Relaxed structures from a DFT study of La in place of Hf paired with a vacancy of O at the 180° domain wall on (100) in polar orthorhombic (Pca21) Hf0.5Zr0.5O2

They can include metastable forms and reference structures, such as a clean host or a free molecule. Learned potentials proposed many of the starting structures, and made any amorphous part.

The defect with the wall at one place (Hf31LaO127Zr32, charge +1), relaxed in r2SCAN+rVV10:
191
Lattice="5.0629 5.039 0 -5.0629 5.039 0 0.1845 -0.3159 42.0486" pbc="T T T"
O -1.282 3.845 0.125
O 3.781 3.845 0.126
O -3.856 6.09 0.465
O 1.207 6.09 0.465
Hf -0.189 2.405 1.156
Hf -0.189 7.444 1.156
Zr -2.678 4.758 1.463
Zr 2.385 4.758 1.463
O -1.014 5.848 2.12
O 4.049 5.848 2.12
O 1.107 3.377 2.48
O 1.107 8.416 2.48
O -1.417 3.412 2.734
O -1.417 8.451 2.734
O -3.482 5.771 3.2
O 1.58 5.771 3.2
Hf -0.169 4.756 3.774
Hf -0.169 9.795 3.774
Zr 2.384 2.381 4.088
Zr 2.384 7.42 4.088
O -0.881 1.38 4.688
O -0.881 6.419 4.688
O 1.12 3.765 5.123
O 1.12 8.803 5.123
O -1.397 3.764 5.345
O 3.666 3.764 5.345
O -3.4 6.447 5.865
O 1.663 6.447 5.865
Hf -0.14 2.409 6.394
Hf -0.14 7.448 6.394
Zr -2.66 4.758 6.716
Zr 2.402 4.758 6.716
O -0.834 5.76 7.287
O 4.228 5.76 7.288
O 1.14 3.384 7.766
O 1.14 8.423 7.766
O -1.376 3.384 7.963
O -1.376 8.423 7.963
O -3.363 5.734 8.506
O 1.7 5.734 8.506
Hf -0.119 4.748 9.012
Hf -0.119 9.788 9.012
Zr 2.419 2.4 9.339
Zr 2.419 7.438 9.339
O -0.807 1.401 9.906
O -0.807 6.441 9.905
O 1.155 3.775 10.399
O 1.155 8.814 10.398
O -1.36 3.775 10.583
O 3.703 3.775 10.583
O -3.339 6.467 11.138
O 1.724 6.468 11.137
Hf -0.101 2.41 11.632
Hf -0.102 7.448 11.63
Zr -2.628 4.756 11.958
Zr 2.434 4.757 11.96
O -0.786 5.753 12.525
O 4.276 5.756 12.53
O 1.17 3.382 13.027
O 1.17 8.42 13.027
O -1.344 3.381 13.206
O -1.345 8.421 13.204
O -3.32 5.726 13.765
O 1.743 5.726 13.766
Hf -0.085 9.784 14.249
Hf -0.087 4.751 14.25
Zr 2.452 2.401 14.576
Zr 2.447 7.443 14.579
O -0.767 6.452 15.14
O -0.772 1.395 15.161
O 1.183 3.774 15.653
O 1.184 8.816 15.655
O -1.334 3.771 15.826
O 3.734 3.779 15.831
O -3.311 6.468 16.39
O 1.765 6.475 16.389
Hf -0.073 2.407 16.861
Hf -0.067 7.446 16.875
Zr -2.601 4.76 17.204
Zr 2.461 4.754 17.19
O -0.732 5.721 17.721
O -0.782 0.736 17.811
O 1.2 3.38 18.279
O 1.197 8.427 18.289
O -1.323 8.411 18.447
O -1.309 3.375 18.453
O -3.29 5.736 19.02
O 1.77 5.727 19.005
Hf -0.06 4.736 19.462
Hf 4.998 4.75 19.494
Zr 2.449 2.434 19.821
Zr 2.521 7.41 19.814
O -0.832 6.386 20.285
O -0.567 1.467 20.455
O 1.205 8.791 20.893
O 1.179 3.84 20.977
O -1.307 3.828 21.127
O 3.719 3.897 21.066
O 2.034 6.436 21.577
O -3.148 6.555 21.714
Hf -0.019 2.496 22.18
La -0.084 7.176 22.276
Zr -2.768 4.673 22.375
Zr 2.559 4.743 22.519
O -0.978 1.037 23.325
O 1.25 8.514 23.609
O 1.238 3.414 23.666
O -1.24 3.779 23.693
O 3.751 3.47 23.913
O 1.304 5.944 24.043
O -3.471 5.83 24.1
Zr -2.366 2.334 24.839
Hf 0.101 9.753 25.037
Zr 2.531 2.28 25.084
Hf 0.227 4.643 25.178
O -1.335 5.813 25.642
O 3.533 5.773 25.77
O 1.459 8.43 26.144
O 1.451 3.421 26.328
O -1.056 3.348 26.374
O -1.037 8.48 26.481
O 1.08 0.861 26.672
O 1.028 5.804 26.805
Zr -2.308 4.733 27.426
Zr 2.784 4.777 27.526
Hf 0.239 2.391 27.838
Hf 0.231 7.421 27.759
O -1.578 6.432 28.257
O 3.544 6.443 28.339
O -3.568 3.764 28.774
O 1.493 3.757 28.868
O -1.019 3.77 29.008
O 4.049 3.734 29.064
O 0.982 1.341 29.462
O 0.971 6.411 29.478
Zr -2.284 2.397 30.099
Zr -2.274 7.42 30.103
Hf -4.816 4.732 30.426
Hf 0.262 4.74 30.423
O -1.551 5.722 30.908
O 3.507 5.733 30.918
O 1.507 8.416 31.443
O 1.513 3.363 31.462
O -1.003 3.376 31.645
O -1.004 8.418 31.665
O 0.974 0.719 32.12
O 0.974 5.756 32.124
Zr -2.265 4.749 32.719
Zr 2.797 4.747 32.726
Hf 0.272 2.396 33.046
Hf 0.269 7.433 33.049
O -1.541 6.446 33.54
O 3.523 6.448 33.542
O -3.536 3.761 34.073
O 1.526 3.763 34.082
O -0.989 3.759 34.279
O 4.074 3.755 34.287
O 0.993 1.379 34.747
O 0.992 6.419 34.75
Zr -2.25 2.389 35.346
Zr 2.811 2.388 35.349
Hf -4.774 4.739 35.665
Hf 0.29 4.737 35.666
O -1.509 5.738 36.179
O 3.554 5.739 36.18
O 1.546 3.381 36.701
O 1.546 8.421 36.698
O -0.97 3.384 36.924
O -0.971 8.424 36.927
O 1.035 0.732 37.35
O 1.035 5.77 37.351
Zr -2.235 4.765 37.975
Zr 2.828 4.766 37.976
Hf 0.318 2.388 38.287
Hf 0.318 7.427 38.286
O -1.43 1.376 38.843
O -1.43 6.415 38.842
O -3.497 3.734 39.312
O 1.567 3.734 39.313
O -0.957 3.767 39.568
O 4.106 3.766 39.569
O 1.168 1.293 39.918
O 1.168 6.332 39.918
Zr -2.237 2.389 40.599
Zr 2.826 2.389 40.599
Hf -4.724 4.742 40.906
Hf 0.339 4.742 40.906
O -1.053 1.06 41.574
O -1.053 6.099 41.574
O 1.432 3.301 41.922
O 1.432 8.34 41.922

The defect with the wall at one place (Hf31LaO127Zr32, charge +1), relaxed in r2SCAN+rVV10:
191
Lattice="5.0629 5.039 0 -5.0629 5.039 0 0.1845 -0.3159 42.0486" pbc="T T T"
O -1.284 3.871 0.132
O 3.779 3.871 0.132
O -3.856 6.124 0.463
O 1.207 6.124 0.463
Hf -0.182 2.445 1.162
Hf -0.182 7.484 1.162
Zr -2.675 4.802 1.464
Zr 2.388 4.802 1.464
O -1.016 5.894 2.122
O 4.047 5.894 2.122
O 1.106 3.433 2.483
O 1.106 8.472 2.483
O -1.416 3.462 2.738
O -1.416 8.501 2.738
O -3.484 5.83 3.197
O 1.579 5.83 3.197
Hf -0.174 4.82 3.776
Hf 4.889 4.82 3.776
Zr 2.376 2.443 4.09
Zr 2.376 7.482 4.09
O -0.886 1.449 4.688
O -0.886 6.488 4.688
O 1.114 3.836 5.125
O 1.115 8.875 5.125
O -1.406 3.836 5.345
O 3.657 3.836 5.345
O -3.412 6.522 5.865
O 1.651 6.522 5.865
Hf -0.149 2.49 6.394
Hf -0.149 7.529 6.394
Zr -2.671 4.835 6.715
Zr 2.392 4.835 6.715
O -0.85 5.844 7.285
O 4.213 5.845 7.285
O 1.125 3.472 7.767
O 1.125 8.511 7.767
O -1.389 3.472 7.962
O -1.389 8.511 7.962
O -3.376 5.825 8.504
O 1.687 5.825 8.503
Hf -0.137 4.847 9.01
Hf 4.926 4.847 9.01
Zr 2.399 2.495 9.337
Zr 2.4 7.534 9.337
O -0.823 1.504 9.902
O -0.823 6.543 9.901
O -3.926 3.88 10.396
O 1.136 3.88 10.396
O -1.382 3.881 10.578
O 3.681 3.881 10.578
O -3.361 6.577 11.135
O 1.701 6.578 11.135
Hf -0.123 2.525 11.627
Hf -0.124 7.563 11.626
Zr -2.651 4.867 11.954
Zr 2.411 4.868 11.955
O -0.813 0.835 12.522
O -0.813 5.871 12.518
O 1.142 3.504 13.023
O 1.142 8.543 13.024
O -1.37 3.503 13.2
O -1.371 8.542 13.197
O -3.345 5.851 13.759
O 1.718 5.851 13.76
Hf -0.118 4.883 14.245
Hf 4.947 4.879 14.243
Zr 2.419 2.531 14.57
Zr 2.416 7.572 14.573
O -0.797 1.537 15.147
O -0.795 6.587 15.133
O 1.151 3.914 15.646
O -3.911 3.917 15.651
O -1.368 3.914 15.818
O 3.698 3.92 15.817
O 1.722 1.576 16.386
O 1.73 6.62 16.385
Hf -0.108 2.555 16.856
Hf -0.104 7.597 16.863
Zr -2.638 4.903 17.195
Zr 2.426 4.898 17.181
O -0.773 5.88 17.721
O -0.811 0.874 17.779
O 1.159 3.537 18.27
O 1.153 8.582 18.286
O -1.353 3.533 18.442
O 3.702 3.522 18.429
O -3.317 5.883 19.018
O 1.739 5.887 19.004
Hf -0.104 4.905 19.453
Hf 4.951 4.917 19.482
Zr -2.601 2.549 19.805
Zr 2.417 2.589 19.806
O -0.847 6.556 20.309
O -0.623 1.659 20.385
O -3.921 3.932 20.906
O 1.14 4.005 20.948
O 3.671 4.043 21.021
O -1.367 4.015 21.119
O 1.999 6.655 21.601
O 1.863 1.687 21.709
Hf -0.076 2.667 22.133
La -0.146 7.385 22.309
Zr -2.823 4.857 22.376
Zr 2.515 4.925 22.465
O -0.779 1.025 23.111
O 1.156 3.596 23.619
O -1.32 3.981 23.699
O 1.184 8.702 23.652
O 3.655 3.774 23.895
O 1.45 6.086 24.079
O -3.308 6 24.194
Hf -0.046 0.015 24.863
Hf 0.011 4.901 24.993
Zr -2.657 2.627 25.113
Zr 2.417 2.593 25.145
O -0.861 6.643 25.511
O -0.907 1.658 25.692
O -3.853 3.955 26.188
O 1.217 3.941 26.261
O -1.317 3.994 26.455
O 3.768 3.999 26.473
O 1.539 6.524 26.708
O 1.496 1.484 26.774
Hf -0.076 2.633 27.51
Hf -0.039 7.694 27.459
Zr -2.655 4.982 27.788
Zr 2.442 4.97 27.817
O -1.265 6.382 28.335
O -1.261 1.325 28.421
O 1.335 3.509 28.822
O 1.325 8.546 28.795
O -1.167 3.778 29.07
O 3.902 3.775 29.071
O -3.684 5.992 29.392
O 1.364 6.002 29.374
Zr -2.271 2.319 30.119
Zr -2.259 7.357 30.106
Hf 0.253 4.652 30.427
Hf 0.242 9.699 30.428
O -1.403 5.756 30.988
O 3.649 5.754 31.004
O 1.529 3.318 31.436
O 1.521 8.367 31.43
O -0.99 3.343 31.684
O -0.989 8.382 31.685
O 1.05 0.699 32.092
O 1.057 5.74 32.085
Zr -2.242 4.722 32.731
Zr 2.822 4.717 32.736
Hf 0.289 2.339 33.05
Hf 0.289 7.377 33.048
O -1.496 6.394 33.578
O 3.568 6.393 33.583
O -3.523 3.717 34.064
O 1.538 3.718 34.069
O -0.973 3.719 34.3
O 4.091 3.716 34.301
O 1.032 1.332 34.742
O 1.03 6.37 34.739
Zr -2.237 2.366 35.358
Zr -2.238 7.404 35.36
Hf -4.765 4.713 35.67
Hf 0.298 4.713 35.67
O -1.485 5.725 36.197
O 3.578 5.725 36.198
O 1.553 3.368 36.7
O 1.552 8.407 36.698
O -0.967 3.371 36.938
O -0.967 8.41 36.938
O 1.048 0.725 37.352
O 1.048 5.764 37.352
Zr -2.227 4.76 37.984
Zr 2.836 4.761 37.984
Hf 0.323 2.379 38.292
Hf 0.323 7.418 38.291
O -1.423 1.369 38.858
O -1.423 6.408 38.857
O -3.498 3.736 39.313
O 1.565 3.736 39.313
O -0.956 3.766 39.576
O 4.107 3.766 39.576
O 1.174 1.298 39.922
O 1.174 6.337 39.921
Zr -2.24 2.4 40.609
Zr 2.823 2.4 40.609
Hf -4.731 4.758 40.907
Hf 0.332 4.758 40.907
O -1.05 1.083 41.584
O -1.05 6.122 41.584
O 1.433 3.331 41.924
O 1.433 8.37 41.924
